Relaxed crystal structures

PuPS4 (P-1), relaxed in r2SCAN+rVV10:
{"group": "P-1", "cell": {"a": 6.542, "b": 6.509, "c": 6.857, "alpha": 86.42, "beta": 86.75, "gamma": 84.39}, "sites": [["Pu", "2i", 0.2169, 0.214, 0.0672], ["P", "2i", 0.2951, 0.7576, 0.7876], ["S", "2i", 0.0973, 0.0182, 0.7359], ["S", "2i", 0.1146, 0.5223, 0.7543], ["S", "2i", 0.3669, 0.7595, 0.079], ["S", "2i", 0.4489, 0.2578, 0.3871]]}

Li2MoBr6 (R-3), relaxed in r2SCAN+rVV10:
{"group": "R-3", "cell": {"a": 6.57, "c": 18.161}, "sites": [["Li", "6c", 0, 0, 0.3322], ["Mo", "3a", 0, 0, 0], ["Br", "18f", 0.0023, 0.3179, 0.0812]]}

MnTiSe4 (P2/m), relaxed in optB88-vdW:
{"group": "P2/m", "cell": {"a": 6.027, "b": 3.522, "c": 6.094, "beta": 90.52}, "sites": [["Mn", "1a", 0, 0, 0], ["Ti", "1e", 0.5, 0.5, 0], ["Se", "2m", 0.3252, 0, 0.7472], ["Se", "2n", 0.1587, 0.5, 0.2433]]}

Cu2TcI6 (R-3), relaxed in r2SCAN+rVV10:
{"group": "R-3", "cell": {"a": 7.046, "c": 19.905}, "sites": [["Cu", "6c", 0, 0, 0.2615], ["Tc", "3a", 0, 0, 0], ["I", "18f", 0.0161, 0.3224, 0.081]]}

GdSiCl (P-3m1), relaxed in r2SCAN+rVV10:
{"group": "P-3m1", "cell": {"a": 3.996, "c": 10.03}, "sites": [["Gd", "2c", 0, 0, 0.1943], ["Si", "2d", "1/3", "2/3", 0.0108], ["Cl", "2d", "1/3", "2/3", 0.6417]]}
